Relaxed structures: amorphous Bi38Ba29La23Nb10 oxide

A learned potential made each cell by melting and quenching, and DFT then relaxed it at 0 K.

A cell of the glass, with its volume free (Ba12Bi15La9Nb4O58), relaxed in r2SCAN+rVV10:
98
Lattice="12.4093 0 0 0 12.4093 0 0 0 12.4093" pbc="T T T"
Ba 8.986 1.724 0.675
Nb 5.403 1.891 0.738
O 9.701 11.61 0.743
O 7.234 6.112 0.841
O 1.045 7.338 1.025
O 2.377 10.406 1.016
O 6.924 3.236 1.075
Bi 4.33 11.152 1.091
O 6.33 0.738 1.91
O 4.168 2.634 1.884
Ba 11.001 6.621 1.932
Ba 5.879 7.896 2.025
O 7.406 9.879 2.011
Nb 9.168 10.495 2.117
O 10.326 9.092 2.327
O 9.647 4.172 2.453
Bi 1.054 3.165 2.575
La 7.601 4.611 2.791
La 1.893 6.979 3.045
O 4.098 11.923 2.991
O 0.415 5.092 3.17
O 12.147 2.139 3.72
O 3.857 8.294 3.655
O 9.276 11.268 3.79
La 4.307 1.64 4.023
O 0.395 8.399 4.044
Ba 2.161 10.651 3.999
O 2.429 3.099 4.169
O 7.051 6.778 4.193
Ba 6.527 11.258 4.163
O 6.14 3.346 4.482
O 10.047 6.914 4.481
La 10.874 9.411 4.843
Ba 10.868 4.052 4.872
O 2.698 6.202 5.328
O 2.896 0.297 5.415
Nb 8.518 7.033 5.482
O 8.202 4.881 5.638
O 4.693 10.312 5.562
O 8.458 8.892 5.704
Bi 5.986 5.115 5.804
Bi 4.194 8.307 5.794
O 11.89 11.454 5.759
O 5.826 0.768 5.911
Ba 0.787 1.435 6.11
Bi 2.804 4.278 6.118
Bi 7.393 2.171 6.228
O 10.402 1.836 6.315
Bi 0.732 7.257 6.284
O 2.199 8.895 6.322
O 0.797 4.1 6.727
Bi 10.144 12.248 6.665
O 11.652 8.777 7.008
O 6.998 6.661 7.167
O 9.619 6.726 7.262
La 4.142 12.035 7.254
O 6.333 3.645 7.394
Ba 0.895 10.491 8.103
O 7.982 1.312 8.23
O 3.243 4.928 8.212
Bi 8.365 5.337 8.227
Ba 7.368 9.131 8.152
O 2.582 1.15 8.331
O 1.052 6.934 8.39
O 4.849 9.78 8.352
O 11.228 0.153 8.52
O 5.543 0.362 9.102
La 1.029 4.575 9.094
La 11.194 7.614 9.129
Bi 10.273 2.117 9.159
Ba 4.49 2.818 9.204
Bi 3.613 6.895 9.364
O 11.119 5.211 9.48
O 9.296 8.796 9.85
Nb 7.28 0.485 9.868
O 7.669 6.449 10.015
O 2.585 10.858 10.049
O 7.633 11.102 10.016
O 12.315 9.35 10.256
Bi 4.585 10.36 10.329
O 9.257 0.909 10.542
O 11.894 2.612 10.508
O 4.757 5.573 10.619
O 2.095 6.265 10.734
Ba 10.296 10.999 10.716
Ba 1.797 0.89 10.763
O 2.303 3.441 10.777
O 9.083 3.719 11.105
O 3.93 8.44 11.094
O 6.757 1.416 11.429
Bi 10.945 4.527 11.458
Bi 8.435 7.753 11.499
La 6.879 4.603 11.561
O 4.895 3.289 11.753
O 10.226 6.737 11.759
La 1.626 8.787 11.792
Bi 3.272 4.796 12.008
O 4.099 0.53 12.379

A cell of the glass, with its volume free (Ba12Bi16La10Nb4O61), relaxed in r2SCAN+rVV10:
103
Lattice="12.7052 0 0 0 12.7052 0 0 0 12.7052" pbc="T T T"
O 7.209 2.057 0.16
O 10.153 2.185 0.294
La 4.008 5.771 0.425
O 0.271 9.604 0.638
O 6.667 10.692 0.582
La 0.663 5.18 0.656
Ba 4.375 12.199 0.883
Bi 12.389 1.178 0.972
O 1.49 12.453 1.06
La 2.307 8.544 1.236
O 11.243 6.591 1.449
La 9.984 4.379 1.455
Nb 10.196 8.3 1.68
Bi 6.219 3.506 1.827
O 10.084 10.228 1.86
O 2.255 6.226 2.053
O 8.486 7.809 2.16
O 7.9 4.553 2.337
O 12.315 3.927 2.38
O 5.148 5.254 2.474
O 4.278 8.755 2.542
La 6.589 9.495 2.464
O 11.785 0.508 2.851
Ba 0.017 10.78 3.139
O 4.846 11.419 3.207
Bi 9.386 11.949 3.227
O 9.911 2.964 3.384
O 11.246 8.506 3.516
Ba 0.045 6.403 3.732
O 7.673 10.869 3.804
O 1.873 8.699 4.037
Ba 7.356 6.439 4.08
Bi 11.811 2.798 4.177
Ba 3.751 6.37 4.276
Bi 3.844 9.825 4.366
O 10.508 10.853 4.676
Bi 8.359 2.601 4.946
O 5.566 8.601 4.895
O 8.839 0.366 5.106
Ba 6.322 12.44 5.165
O 11.658 4.667 5.27
Nb 10.75 8.987 5.397
O 9.199 7.946 5.508
O 8.281 4.714 5.768
O 1.723 5.846 5.769
O 11.794 7.43 5.977
O 10.098 2.477 6.133
O 5.812 6.035 6.195
O 12.541 9.917 6.201
Bi 10.719 0.412 6.381
La 1.362 8.094 6.47
La 10.131 5.879 6.699
O 7.125 2.337 6.887
O 3.584 8.144 6.967
La 0.584 4.307 7.053
Bi 5.633 7.954 7.185
O 10.354 9.527 7.334
O 12.501 1.876 7.362
Bi 7.001 4.569 7.512
O 6.495 11.826 7.61
O 2.376 2.987 7.934
Bi 1.562 0.948 7.974
Bi 3.88 4.868 8.117
O 9.601 12.641 8.087
Nb 12.005 10.155 8.229
O 12.686 11.873 8.276
O 11.596 5.104 8.362
O 8.55 5.708 8.533
Ba 8.32 10.089 8.556
Bi 4.683 11.751 8.665
La 7.652 1.074 8.765
O 0.587 8.868 8.751
O 2.065 5.608 8.9
O 5.135 6.554 8.92
O 5.012 9.773 9.221
Ba 3.073 7.905 9.931
O 11.007 10.211 9.853
Ba 11.351 0.678 10.007
O 1.27 1.325 10.026
O 9.903 2.874 10.025
O 4.207 3.964 10.049
O 5.618 0.222 10.11
O 7.11 2.942 10.212
Bi 10.497 4.856 10.216
La 1.749 3.604 10.399
O 7.595 8.996 10.756
O 8.788 0.655 10.907
Ba 7.139 6.237 10.884
Ba 12.13 8.041 11.185
Bi 5.361 2.554 11.258
O 12.35 4.465 11.33
Bi 5.74 9.623 11.495
Nb 8.742 2.382 11.767
O 5.059 7.608 12.039
O 8.884 4.369 12.061
O 1.767 7.106 12.148
Bi 1.028 11.2 12.125
Ba 9.29 10.938 12.178
O 2.481 4.059 12.523
O 10.089 8.471 12.546
O 3.05 10.306 12.516
O 11.69 12.313 12.463
O 5.762 4.304 12.567

A cell of the glass, with its volume free (Ba11Bi15La9Nb4O57), relaxed in r2SCAN+rVV10:
96
Lattice="12.2127 0 0 0 12.2127 0 0 0 12.2127" pbc="T T T"
Bi 2.349 5.253 0.03
O 4.41 5.714 0.155
Bi 0.423 7.993 0.692
O 10.853 1.338 0.786
Ba 8.296 1.483 0.849
O 1.441 2.572 0.771
O 2.26 9.04 0.895
O 11.432 5.268 1.014
O 7.014 9.18 0.994
O 7.385 4.067 1.287
Ba 4.686 8.078 1.253
O 9.936 8.258 1.489
Bi 2.221 11.05 1.546
O 4.184 2.1 1.776
Bi 9.743 6.098 1.901
O 6.505 12.102 2.03
Nb 2.42 2.505 2.317
O 0.246 10.682 2.443
La 5.357 4.244 2.518
O 2.908 4.352 2.656
O 3.656 10.529 2.908
O 2.177 0.735 3.118
Ba 11.547 1.081 3.158
Bi 7.68 10.876 3.241
O 9.21 0.097 3.41
Bi 10.824 9.378 3.375
Bi 0.685 5.032 3.545
O 5.223 6.397 3.527
O 11.519 7.403 3.632
La 4.84 0.484 3.651
O 1.078 2.94 3.84
O 10.706 4.318 4.02
O 7.765 5.003 4.314
O 5.182 2.799 4.399
Bi 7.053 6.976 4.456
O 6.65 11.676 4.974
Ba 1.84 10.711 5.137
Nb 9.543 4.809 5.394
O 11.523 9.646 5.39
O 1.256 5.596 5.49
O 3.764 0.012 5.686
O 9.229 6.779 5.713
Ba 3.694 6.743 5.933
Ba 8.955 0.747 5.99
Ba 2.831 2.362 6.088
La 11.907 7.291 6.159
O 8.667 3.401 6.276
La 6.108 3.786 6.379
O 6.393 6.468 6.387
O 1.838 8.565 6.543
O 10.772 5.018 6.814
O 0.155 12.176 6.921
O 4.015 4.495 7.035
La 5.348 11.672 7.222
O 9.406 10.855 7.354
O 5.217 1.89 7.527
Bi 8.341 7.641 7.587
Bi 11.362 10.199 7.58
O 4.371 9.65 7.93
O 7.406 0.54 8.02
O 10.359 8.143 8.034
O 10.577 1.879 8.125
Ba 1.22 4.657 8.219
O 1.509 1.978 8.308
O 0.567 7.092 8.463
Nb 12.127 0.998 8.578
O 6.983 3.498 8.72
La 9.382 3.865 8.694
O 3.581 7.109 8.68
Bi 2.135 8.602 8.671
O 8.714 6.15 8.997
Bi 5.442 8.511 9.315
Nb 6.111 1.782 9.356
O 11.527 11.507 9.418
Bi 8.577 11.617 9.365
O 4.857 0.281 9.545
Ba 4.775 5.055 9.574
O 7.102 10.107 9.595
O 11.354 4.681 9.836
La 11.064 6.946 10.022
O 0.129 1.388 10.534
O 2.451 4.195 10.456
O 7.354 0.936 10.626
O 5.168 2.763 10.629
Ba 2.837 1.678 10.667
O 4.544 9.151 11.027
O 9.151 3.404 11.175
O 1.218 6.886 11.274
O 11.617 9.121 11.441
Bi 7.601 4.777 11.552
Ba 5.823 11.248 11.725
La 11.5 3.296 11.778
La 11.36 11.592 11.766
Bi 8.696 8.941 12.035
O 8.962 6.306 12.099
O 9.184 11.056 12.183

A cell of the glass, with its volume free (Ba12Bi15La9Nb4O58), relaxed in r2SCAN+rVV10:
98
Lattice="12.5239 0 0 0 12.5239 0 0 0 12.5239" pbc="T T T"
O 3.061 10.921 0.04
O 7.033 7.419 0.084
O 9.59 5.872 0.213
O 9.748 8.843 0.326
O 4.572 1.337 0.552
O 1.084 3.271 0.711
Bi 3.019 4.399 0.693
La 11.884 5.117 0.824
Ba 10.099 11.224 0.851
O 0.313 11.319 0.943
O 1.603 5.928 1.164
Bi 3.083 0.086 1.337
Nb 6.366 0.229 1.265
Ba 7.988 3.703 1.286
Bi 8.746 7.373 1.377
Ba 12.11 1.465 1.809
O 7.867 11.858 1.867
Ba 1.055 9.132 2.16
O 4.971 11.828 2.159
O 6.671 1.694 2.407
O 11.938 6.962 2.512
O 9.77 2.363 2.783
Bi 4.817 6.365 2.867
O 12.174 3.955 2.965
O 6.455 5 3.141
O 9.367 5.383 3.339
O 11.066 11.97 3.431
O 3.488 4.875 3.572
La 1.199 5.574 3.62
O 2.77 7.674 3.646
O 2.392 10.684 3.804
Ba 8.467 0.547 4.081
Bi 10.436 3.757 4.155
Bi 10.855 7.418 4.275
Ba 5.265 2.863 4.444
O 12.034 9.251 4.406
Bi 3.787 9.302 4.58
O 9.376 9.822 4.684
O 5.209 6.931 4.927
Nb 10.929 10.829 4.875
La 7.559 6.102 5.02
O 12.394 6.512 5.419
La 1.917 12.011 5.645
O 3.329 1.46 5.81
O 1.496 4.323 5.9
O 6.867 1.266 5.958
La 3.195 6.161 6.015
O 9.89 11.957 6.136
O 2.631 8.527 6.258
O 12.359 11.122 6.288
O 0.565 1.424 6.441
O 6.909 4.39 6.426
O 9.551 5.835 6.389
O 10.187 2.219 6.548
O 4.14 4.12 6.711
O 7.7 7.74 6.769
Ba 8.014 10.319 6.927
O 3.522 10.992 6.899
Bi 2.296 2.776 7.054
Ba 11.644 4.417 7.242
Ba 0.014 8.625 7.341
Bi 11.34 0.653 7.403
La 8.052 2.536 7.51
Ba 5.167 0.378 7.615
Nb 9.235 7.128 7.802
O 9.843 8.92 7.965
Bi 5.573 4.827 8.068
Bi 3.634 8.991 8.109
O 3.587 6.653 8.224
O 11.003 6.516 8.575
O 5.699 2.862 8.799
O 7.667 0.7 9.021
O 11.856 2.322 9.242
O 1.864 8.94 9.163
O 9.283 3.536 9.325
O 8.374 6.629 9.396
O 6.732 10.635 9.527
O 4.95 0.111 10.231
Bi 10.173 1.818 10.545
La 10.146 5.269 10.456
Nb 7.324 12.193 10.538
Ba 2.08 6.592 10.56
Ba 8.323 8.943 10.724
La 0.857 2.813 11.004
O 3.019 3.914 11.049
O 0.004 5.173 11.033
Bi 4.585 10.713 11.045
O 8.958 11.507 11.014
La 5.041 2.384 11.077
Bi 5.805 6.23 11.346
Bi 0.789 11.73 11.493
O 11.782 0.716 11.738
O 2.06 0.835 11.839
O 6.215 4.297 11.944
O 7.09 1.096 11.984
O 10.657 3.272 12.018
O 6.265 11.166 12.169
O 4.013 6.36 12.395

A cell of the glass, with its volume free (Ba12Bi16La10Nb4O61), relaxed in r2SCAN+rVV10:
103
Lattice="12.5338 0 0 0 12.5338 0 0 0 12.5338" pbc="T T T"
O 4.83 2.715 0.096
O 12.445 3.604 0.216
La 8.516 12.305 0.163
O 6.026 8.518 0.348
Bi 2.287 11.446 0.493
O 2.727 5.241 0.737
O 9.961 8.136 0.797
Nb 7.942 8.485 0.841
O 6.286 11.344 0.849
O 9.571 3.329 0.903
O 0.35 8.847 0.975
O 7.851 6.509 1.086
La 7.361 3.659 1.235
O 7.296 1.386 1.309
La 5.04 0.713 1.418
Bi 0.073 1.803 1.399
La 1.992 7.259 1.576
O 2.136 2.26 1.732
Bi 11.185 4.715 1.737
O 5.638 5.306 1.938
O 9.525 12.201 2.242
O 3.474 11.671 2.344
O 0.239 6.199 2.487
La 3.67 4.094 2.711
O 7.72 8.739 2.659
O 3.082 9.025 2.751
O 0.91 11.619 2.777
Ba 11.132 8.101 3.049
O 11.897 3.259 3.079
O 4.904 2.171 3.339
Bi 8.639 1.195 3.37
O 7.923 4.123 3.524
La 7.013 6.358 3.487
Ba 5.49 10.127 3.519
Nb 2.02 10.299 3.609
O 2.86 6.283 3.69
Ba 11.232 11.44 4.046
O 10.143 5.994 4.112
O 6.808 0.188 4.212
Ba 2.153 1.036 4.35
O 0.631 9.298 4.382
O 5.342 7.682 4.746
O 2.527 3.615 4.764
O 5.086 4.912 4.811
Ba 0.492 5.196 4.895
Bi 9.307 4.348 5.076
Nb 4.05 6.384 5.1
O 9.922 9.449 5.052
O 2.855 10.945 5.121
O 9.628 0.593 5.173
Bi 5.951 1.971 5.151
O 8.049 5.739 5.96
O 0.209 12.402 5.96
O 4.145 1.436 6.135
Ba 8.162 11.175 6.143
O 5.801 10.264 6.184
La 9.701 7.651 6.273
O 3.116 6.083 6.707
Ba 11.192 1.488 6.927
La 3.192 3.471 6.886
O 11.615 6.307 6.875
Ba 0.674 10.2 6.884
O 0.719 3.341 6.978
O 6.64 0.722 7.574
O 7.847 8.245 7.611
Ba 4.378 11.805 7.617
Bi 5.789 8.743 7.686
O 10.932 8.91 8.009
O 5.023 4.39 8.29
O 8.749 2.703 8.447
O 9.305 12.29 8.365
Ba 7.55 5.529 8.575
Nb 8.02 1.032 8.759
Bi 11.835 7.207 8.797
O 2.595 10.151 8.807
Bi 0.316 4.028 8.878
O 6.218 10.264 9.07
Bi 3.821 5.834 9.22
O 10.114 6.106 9.431
O 11.931 2.251 9.501
O 2.273 3.597 9.466
Ba 8.812 9.604 9.628
O 5.515 6.958 9.789
Bi 12.417 0.257 10.415
Bi 1.959 9.063 10.418
O 7.64 1.029 10.614
Bi 5.576 2.993 10.637
O 11.088 8.222 10.913
Ba 9.899 2.937 10.995
O 4.299 4.713 11
O 0.497 10.482 11.004
O 8.048 7.463 11.175
O 7.165 4.242 11.275
O 10.684 0.388 11.555
Bi 9.854 6.58 11.637
Bi 5.37 10.388 11.697
O 1.117 1.009 11.953
La 2.395 3.405 12.023
O 3.979 12.2 11.959
La 5.859 6.314 12.099
O 3.258 9.504 12.08
O 8.429 10.008 12.258
Bi 11.387 9.735 12.397

A cell of the glass, with its volume free (Ba12Bi15La9Nb4O58), relaxed in r2SCAN+rVV10:
98
Lattice="12.1873 0 0 0 12.1873 0 0 0 12.1873" pbc="T T T"
La 11.271 1.387 0.033
La 3.041 1.863 0.04
La 0.999 7.509 0.307
O 5.321 3.26 0.426
Ba 7.428 5.144 0.391
O 9.722 3.434 0.897
O 4.597 0.218 1.112
O 0.047 5.53 1.117
O 11.368 8.55 1.079
O 4.938 9.516 1.063
O 8.422 7.389 1.287
O 8.029 10.592 1.435
O 5.493 6.821 1.48
O 0.719 0.425 1.62
O 2.819 2.855 2.106
O 9.696 1.218 2.54
La 6.983 8.65 2.494
Ba 10.989 10.726 2.512
Bi 3.91 11.015 2.475
O 7.477 3.73 2.567
La 4.864 3.68 2.661
Nb 9.235 3.062 2.831
Ba 10.443 6.878 2.797
Bi 7.51 12.047 2.868
Ba 1.174 4.591 3.173
O 1.277 7.235 3.17
Bi 3.592 7.536 3.3
O 10.589 4.226 3.422
Bi 1.059 1.252 3.516
O 5.716 10.842 3.563
O 3.739 5.503 3.756
O 2.837 0.288 4.227
O 8.612 10.905 4.217
O 8.304 7.519 4.264
O 5.489 7.926 4.407
O 5.164 2.326 4.528
O 12.057 12.006 4.497
O 11.566 8.724 4.561
O 8.752 2.772 4.768
Nb 0.841 7.675 5.118
O 2.68 8.342 5.156
Bi 6.804 6.505 5.278
O 0.527 5.879 5.474
O 2.24 3.357 5.572
Ba 9.875 0.661 5.716
Bi 3.704 1.718 5.887
Ba 10.465 4.57 6.034
Ba 9.407 9.129 6.091
La 6.853 2.954 6.199
Ba 5.608 10.019 6.169
Bi 3.158 5.116 6.344
Ba 1.229 10.757 6.325
O 6.968 7.764 6.908
O 4.642 3.701 6.995
O 0.682 8.27 7.011
O 5.726 0.853 7.066
O 9.826 6.855 7.092
O 7.895 4.678 7.442
O 11.04 2.599 7.47
O 3.516 10.408 7.476
O 8.137 11.121 7.456
O 11.287 11.759 7.584
O 8.128 1.731 7.693
Nb 7.068 0.158 8.334
O 2.593 5.579 8.415
Bi 8.281 6.537 8.501
Bi 0.165 1.212 8.558
La 11.55 7.401 8.82
Ba 2.812 8.366 9.001
O 5.711 11.141 9.031
Bi 3.63 11.922 8.956
O 1.332 11.187 9.15
La 9.362 3.075 9.198
O 9.811 8.808 9.196
O 9.996 5.411 9.43
La 9.985 11.131 9.376
Bi 1.195 4.284 9.602
Ba 4.943 4.078 9.663
O 10.698 1.168 9.862
O 7.961 0.255 10.018
O 0.584 8.754 10.423
O 5.023 1.401 10.519
O 7.436 3.331 10.563
O 0.42 6.013 10.575
O 3.613 10.656 10.701
O 2.699 3.754 10.888
O 5.649 6.2 10.915
O 11.607 3.412 10.987
O 1.13 0.987 11.059
O 6.305 8.811 11.136
Bi 1.042 10.84 11.234
Bi 5.593 10.843 11.546
O 3.269 7.704 11.601
O 11.038 11.218 11.569
Bi 6.659 1.791 11.779
Bi 10.788 5.104 11.831
Ba 9.258 9.015 11.833
Nb 5.075 7.587 11.976
